Relaxed structures: P42/mnm GeO2(100) on Fm-3m BaO(100)

6 cells of GeO2(100) on 5 of BaO(100), with [001] along [001]; the film is strained by +4.5% and −4.1% in the plane and −0.2% along its normal. The learned potential PET-MAD placed the film on the substrate, for up to three pairs of terminations. DFT then relaxed up to 6 Å on each side of the interface, with the rest of the substrate held and the rest of the film rigid, and the same atoms of each slab alone.

The interface (35 Ba, 48 Ge and 131 O atoms), relaxed in r2SCAN+rVV10:
214
Lattice="3.9007 3.9007 0 -11.702 7.8013 0 0 0 50.4" pbc="T T F"
Ba -3.901 3.9 6.805
Ba -0.001 3.899 6.805
Ba 3.9 3.899 6.805
Ba -7.802 7.8 6.805
Ba -3.901 7.8 6.805
O -1.955 1.942 6.943
O -5.856 5.843 6.943
O -1.955 5.843 6.943
O -9.757 9.743 6.943
O -5.856 9.743 6.943
Ba -1.947 1.954 9.534
Ba 1.953 1.954 9.534
O -3.908 3.905 9.476
O -0.007 3.905 9.476
O 3.893 3.905 9.476
Ba -5.848 5.855 9.534
Ba -1.947 5.855 9.534
O -7.809 7.806 9.476
O -3.908 7.806 9.476
Ba -5.848 9.755 9.534
Ba 0 0 12.315
O -1.95 1.95 12.315
O 1.95 1.95 12.315
Ba -3.901 3.901 12.315
Ba 0 3.901 12.315
O -5.851 5.851 12.315
O -1.95 5.851 12.315
Ba -7.801 7.801 12.315
Ba -3.901 7.801 12.315
O -5.851 9.752 12.315
O 0 0 15.073
Ba -1.95 1.95 15.073
Ba 1.95 1.95 15.073
O -3.901 3.901 15.073
O 0 3.901 15.073
Ba -5.851 5.851 15.073
Ba -1.95 5.851 15.073
O -7.801 7.801 15.073
O -3.901 7.801 15.073
Ba -5.851 9.752 15.073
Ba 0 0 17.831
O -1.95 1.95 17.831
O 1.95 1.95 17.831
Ba -3.901 3.901 17.831
Ba 0 3.901 17.831
O -5.851 5.851 17.831
O -1.95 5.851 17.831
Ba -7.801 7.801 17.831
Ba -3.901 7.801 17.831
O -5.851 9.752 17.831
Ba -1.932 1.946 20.629
Ba 1.951 1.963 20.639
O -0.001 3.918 20.618
Ba -5.846 5.86 20.631
Ba -1.946 5.861 20.638
O -3.882 7.798 20.62
Ba -5.835 9.75 20.636
O -3.888 3.905 20.722
O -11.672 7.787 20.687
O -7.807 7.823 20.678
O -1.907 1.942 23.151
O 1.944 1.991 23.192
O -5.849 5.885 23.151
O -1.934 5.868 23.216
O -5.801 9.736 23.201
Ba -3.887 3.909 23.416
Ba 0.003 3.922 23.428
Ba -7.802 7.825 23.415
Ba -11.665 7.786 23.458
Ba -3.881 7.806 23.467
O -9.569 7.717 26.15
O -1.113 3.173 26.166
O -6.318 4.439 26.154
O 0.813 5.1 26.166
O -4.359 6.41 26.155
O -7.636 9.664 26.152
Ge -1.756 1.843 27.19
Ge 0.204 3.783 27.239
Ge -5.009 5.096 27.199
Ge -3.032 7.018 27.217
Ge -8.262 8.351 27.218
Ge -6.294 10.282 27.184
O -0.029 2.06 27.99
O 1.929 4.018 27.99
O -3.28 5.308 27.993
O -8.479 6.619 27.98
O -1.321 7.269 27.994
O -6.528 8.567 27.979
O -2.692 2.781 28.479
O -0.743 4.734 28.494
O -5.944 6.032 28.476
O -3.99 7.98 28.477
O -9.196 9.286 28.487
O -7.239 11.231 28.473
Ge 0.9 1.135 29.375
Ge 2.856 3.091 29.375
Ge -2.35 4.387 29.38
Ge -7.552 5.689 29.37
Ge -0.397 6.341 29.38
Ge -5.599 7.641 29.37
O -0.666 0.756 30.258
O 1.281 2.71 30.251
O -3.916 4.007 30.26
O -1.97 5.96 30.255
O -7.169 7.259 30.25
O -5.22 9.21 30.25
O -1.315 3.356 30.655
O -6.517 4.659 30.653
O 0.636 5.307 30.655
O -4.567 6.607 30.653
O -9.766 7.906 30.653
O -7.815 9.856 30.653
Ge -1.703 1.793 31.568
Ge 0.247 3.744 31.568
Ge -4.954 5.044 31.568
Ge -3.003 6.994 31.568
Ge -8.204 8.294 31.568
Ge -6.254 10.245 31.568
O -0.141 2.185 32.473
O 1.81 4.135 32.473
O -3.391 5.435 32.473
O -8.592 6.736 32.473
O -1.441 7.386 32.473
O -6.642 8.686 32.473
O -2.741 2.835 32.858
O -0.79 4.786 32.858
O -5.991 6.086 32.858
O -4.041 8.036 32.858
O -9.242 9.336 32.858
O -7.291 11.287 32.858
Ge 0.897 1.142 33.764
Ge 2.848 3.093 33.764
Ge -2.353 4.393 33.764
Ge -7.554 5.693 33.764
Ge -0.403 6.343 33.764
Ge -5.604 7.643 33.764
O -0.667 0.753 34.668
O 1.283 2.703 34.668
O -3.918 4.003 34.668
O -1.967 5.954 34.668
O -7.168 7.254 34.668
O -5.218 9.204 34.668
O -1.317 3.354 35.055
O -6.518 4.654 35.055
O 0.633 5.304 35.055
O -4.568 6.605 35.055
O -9.769 7.905 35.055
O -7.818 9.855 35.055
Ge -1.703 1.793 35.958
Ge 0.247 3.744 35.958
Ge -4.954 5.044 35.958
Ge -3.003 6.994 35.958
Ge -8.204 8.294 35.958
Ge -6.254 10.245 35.958
O -0.141 2.185 36.863
O 1.81 4.135 36.863
O -3.391 5.435 36.863
O -8.592 6.736 36.863
O -1.441 7.386 36.863
O -6.642 8.686 36.863
O -2.741 2.835 37.248
O -0.79 4.786 37.248
O -5.991 6.086 37.248
O -4.041 8.036 37.248
O -9.242 9.336 37.248
O -7.291 11.287 37.248
Ge 0.897 1.142 38.154
Ge 2.848 3.093 38.154
Ge -2.353 4.393 38.154
Ge -7.554 5.693 38.154
Ge -0.403 6.343 38.154
Ge -5.604 7.643 38.154
O -0.665 0.755 39.056
O 1.285 2.705 39.056
O -3.916 4.005 39.056
O -1.965 5.956 39.056
O -7.166 7.256 39.056
O -5.216 9.206 39.056
O -1.314 3.355 39.457
O -6.515 4.655 39.457
O 0.637 5.306 39.457
O -4.564 6.606 39.457
O -9.765 7.906 39.457
O -7.815 9.856 39.457
Ge -1.704 1.794 40.354
Ge 0.247 3.744 40.354
Ge -4.954 5.045 40.354
Ge -3.004 6.995 40.354
Ge -8.205 8.295 40.354
Ge -6.254 10.245 40.354
O -0.087 2.127 41.214
O 1.864 4.078 41.214
O -3.337 5.378 41.214
O -8.538 6.678 41.214
O -1.387 7.328 41.214
O -6.588 8.628 41.214
O -2.625 2.716 41.725
O -0.674 4.666 41.725
O -5.875 5.966 41.725
O -3.925 7.916 41.725
O -9.126 9.217 41.725
O -7.175 11.167 41.725
Ge 0.847 1.193 42.521
Ge 2.797 3.143 42.521
Ge -2.404 4.443 42.521
Ge -7.604 5.743 42.521
Ge -0.453 6.394 42.521
Ge -5.654 7.694 42.521
O -0.483 0.572 43.532
O 1.468 2.522 43.532
O -3.733 3.823 43.532
O -1.783 5.773 43.532
O -6.984 7.073 43.532
O -5.034 9.024 43.532

The strained slab of P42/mnm GeO2(100) alone (48 Ge and 96 O atoms), relaxed in r2SCAN+rVV10:
144
Lattice="3.9007 3.9007 0 -11.702 7.8013 0 0 0 30.72" pbc="T T F"
O -1.145 3.193 6.7
O -6.346 4.493 6.7
O 0.805 5.143 6.701
O -4.395 6.443 6.701
O -9.596 7.744 6.701
O -7.646 9.694 6.7
Ge -1.764 1.861 7.707
Ge 0.186 3.811 7.707
Ge -5.014 5.111 7.707
Ge -3.064 7.062 7.707
Ge -8.265 8.363 7.708
Ge -6.315 10.313 7.708
O -0.035 2.082 8.508
O 1.915 4.033 8.508
O -3.285 5.333 8.508
O -8.486 6.634 8.508
O -1.335 7.283 8.508
O -6.536 8.584 8.508
O -2.697 2.794 9.014
O -0.746 4.745 9.014
O -5.947 6.045 9.014
O -3.997 7.995 9.013
O -9.198 9.295 9.014
O -7.247 11.246 9.014
Ge 0.888 1.16 9.872
Ge 2.838 3.111 9.872
Ge -2.363 4.411 9.871
Ge -7.564 5.71 9.871
Ge -0.412 6.361 9.872
Ge -5.613 7.661 9.872
O -0.672 0.77 10.772
O 1.278 2.72 10.772
O -3.923 4.021 10.772
O -1.972 5.971 10.772
O -7.174 7.271 10.772
O -5.223 9.221 10.772
O -1.324 3.371 11.171
O -6.525 4.671 11.171
O 0.626 5.321 11.171
O -4.575 6.622 11.171
O -9.775 7.922 11.171
O -7.826 9.873 11.172
Ge -1.71 1.806 12.068
Ge 0.241 3.756 12.068
Ge -4.96 5.056 12.068
Ge -3.01 7.007 12.068
Ge -8.211 8.307 12.068
Ge -6.26 10.257 12.068
O -0.147 2.197 12.973
O 1.803 4.147 12.973
O -3.398 5.448 12.973
O -8.598 6.748 12.973
O -1.447 7.398 12.973
O -6.648 8.698 12.973
O -2.747 2.848 13.358
O -0.797 4.798 13.358
O -5.997 6.098 13.358
O -4.047 8.049 13.358
O -9.248 9.349 13.358
O -7.298 11.299 13.358
Ge 0.891 1.155 14.264
Ge 2.841 3.105 14.264
Ge -2.36 4.405 14.264
Ge -7.561 5.705 14.264
Ge -0.409 6.356 14.264
Ge -5.61 7.656 14.264
O -0.674 0.765 15.168
O 1.277 2.716 15.168
O -3.924 4.016 15.168
O -1.974 5.966 15.168
O -7.175 7.266 15.168
O -5.224 9.217 15.168
O -1.323 3.367 15.554
O -6.524 4.667 15.554
O 0.627 5.317 15.554
O -4.574 6.617 15.554
O -9.775 7.917 15.554
O -7.825 9.868 15.554
Ge -1.71 1.806 16.458
Ge 0.241 3.756 16.458
Ge -4.96 5.056 16.458
Ge -3.01 7.007 16.458
Ge -8.211 8.307 16.458
Ge -6.26 10.257 16.458
O -0.147 2.197 17.363
O 1.803 4.147 17.363
O -3.398 5.448 17.363
O -8.598 6.748 17.363
O -1.447 7.398 17.363
O -6.648 8.698 17.363
O -2.747 2.848 17.747
O -0.797 4.798 17.747
O -5.997 6.098 17.747
O -4.047 8.049 17.747
O -9.248 9.349 17.747
O -7.298 11.299 17.747
Ge 0.891 1.155 18.654
Ge 2.841 3.105 18.654
Ge -2.36 4.405 18.654
Ge -7.561 5.705 18.654
Ge -0.409 6.356 18.654
Ge -5.61 7.656 18.654
O -0.671 0.767 19.556
O 1.279 2.718 19.556
O -3.922 4.018 19.556
O -1.972 5.968 19.556
O -7.173 7.268 19.556
O -5.222 9.219 19.556
O -1.32 3.368 19.957
O -6.521 4.668 19.957
O 0.63 5.318 19.957
O -4.571 6.618 19.957
O -9.772 7.918 19.957
O -7.821 9.869 19.957
Ge -1.71 1.806 20.854
Ge 0.24 3.757 20.854
Ge -4.961 5.057 20.854
Ge -3.01 7.007 20.854
Ge -8.211 8.307 20.854
Ge -6.261 10.258 20.854
O -0.093 2.14 21.714
O 1.857 4.09 21.714
O -3.344 5.39 21.714
O -8.545 6.691 21.714
O -1.393 7.341 21.714
O -6.594 8.641 21.714
O -2.631 2.728 22.225
O -0.681 4.678 22.225
O -5.882 5.979 22.225
O -3.931 7.929 22.225
O -9.132 9.229 22.225
O -7.182 11.18 22.225
Ge 0.841 1.205 23.021
Ge 2.791 3.155 23.021
Ge -2.41 4.456 23.021
Ge -7.611 5.756 23.021
Ge -0.46 6.406 23.021
Ge -5.66 7.706 23.021
O -0.489 0.585 24.031
O 1.461 2.535 24.031
O -3.74 3.835 24.031
O -1.789 5.785 24.031
O -6.99 7.086 24.031
O -5.04 9.036 24.031
